Relaxed structures from a DFT study of the reaction Zn(C2H5)2(g) → ZnC2H5* + C2H5* (dissociative adsorption; ZnC2H5 goes to the N atom and C2H5 to the Ga atom) at two top atoms that surface each other across a trough (bare Ga and bare N) on clean GaN(10-10)

They can include metastable forms and reference structures, such as a clean host or a free molecule. Learned potentials proposed many of the starting structures, and made any amorphous part.

A slab (C4Ga48H26N48Zn), relaxed in r2SCAN+rVV10 with the first 48 atoms held:
127
Lattice="12.7076 0 0 0 10.3482 0 0 0 25" pbc="T T F"
H 0 4.658 6
H 3.177 4.658 6
H 6.354 4.658 6
H 9.531 4.658 6
H 0 9.832 6
H 3.177 9.832 6
H 6.354 9.832 6
H 9.531 9.832 6
H 0 2.281 6.529
H 3.177 2.281 6.529
H 6.354 2.281 6.529
H 9.531 2.281 6.529
H 0 7.455 6.529
H 3.177 7.455 6.529
H 6.354 7.455 6.529
H 9.531 7.455 6.529
Ga 0 0 7.483
Ga 3.177 0 7.483
Ga 6.354 0 7.483
Ga 9.531 0 7.483
N 0 1.949 7.483
N 3.177 1.949 7.483
N 6.354 1.949 7.483
N 9.531 1.949 7.483
Ga 0 5.174 7.483
Ga 3.177 5.174 7.483
Ga 6.354 5.174 7.483
Ga 9.531 5.174 7.483
N 0 7.123 7.483
N 3.177 7.123 7.483
N 6.354 7.123 7.483
N 9.531 7.123 7.483
Ga 1.589 2.587 8.4
Ga 4.765 2.587 8.4
Ga 7.942 2.587 8.4
Ga 11.119 2.587 8.4
N 1.589 4.536 8.4
N 4.765 4.536 8.4
N 7.942 4.536 8.4
N 11.119 4.536 8.4
Ga 1.589 7.761 8.4
Ga 4.765 7.761 8.4
Ga 7.942 7.761 8.4
Ga 11.119 7.761 8.4
N 1.589 9.71 8.4
N 4.765 9.71 8.4
N 7.942 9.71 8.4
N 11.119 9.71 8.4
N 1.599 1.93 10.224
N 4.767 1.924 10.217
N 7.929 1.927 10.229
N 11.12 1.923 10.224
Ga 1.586 5.124 10.242
Ga 4.769 5.125 10.243
Ga 7.942 5.123 10.245
Ga 11.119 5.129 10.246
N 1.579 7.095 10.213
N 4.769 7.097 10.216
N 7.95 7.096 10.215
N 11.121 7.099 10.222
Ga 1.581 10.323 10.235
Ga 4.773 10.323 10.233
Ga 7.939 10.318 10.253
Ga 11.119 10.309 10.253
Ga 0.007 2.583 11.112
Ga 3.204 2.594 11.145
Ga 9.524 2.582 11.11
N 3.174 4.527 11.142
N 6.357 4.519 11.149
Ga 3.168 7.748 11.077
Ga -0.001 7.762 11.107
Ga 6.365 7.76 11.085
Ga 9.534 7.761 11.105
N 3.183 9.686 11.139
Ga 6.327 2.582 11.161
N 9.532 4.52 11.162
N 12.706 4.521 11.163
N 0.008 9.699 11.181
N 6.338 9.697 11.193
N 9.526 9.697 11.177
Ga 3.141 0.009 12.976
N 0.004 1.904 13.009
N 3.202 1.926 12.99
N 6.326 1.921 13.026
N 9.533 1.904 13.006
N 0.004 7.083 13
N 3.155 7.069 12.959
N 6.38 7.07 12.965
N 9.535 7.079 12.995
Ga 6.375 0.001 13.093
Ga 0.008 5.127 13.086
Ga 3.197 5.095 13.063
Ga 6.333 5.094 13.07
Ga 9.527 5.126 13.085
Ga 0.01 10.312 13.111
Ga 9.532 10.311 13.106
Ga 4.77 7.795 13.549
Ga 1.613 2.72 13.635
Ga 7.927 2.72 13.636
Ga 11.122 2.73 13.637
Ga 1.59 7.893 13.634
Ga 7.95 7.897 13.627
Ga 11.121 7.895 13.637
N 1.594 4.518 13.883
N 4.763 4.542 13.873
N 7.94 4.515 13.882
N 11.121 4.522 13.89
N 4.731 9.637 13.901
N 1.632 9.694 13.919
N 7.933 9.685 13.921
N 11.126 9.685 13.909
Ga 4.764 2.667 14.056
Zn 4.013 9.597 15.657
H 2.515 1.392 15.902
C 4.615 2.064 15.947
H 5.091 1.089 16.154
H 2.742 3.109 16.263
C 3.162 2.111 16.43
H 2.669 6.935 16.357
H 1.387 8.165 16.39
H 5.207 2.776 16.529
C 2.238 7.754 16.945
C 3.262 8.85 17.265
H 3.052 1.888 17.496
H 2.796 9.649 17.847
H 1.829 7.299 17.852
H 4.073 8.446 17.877
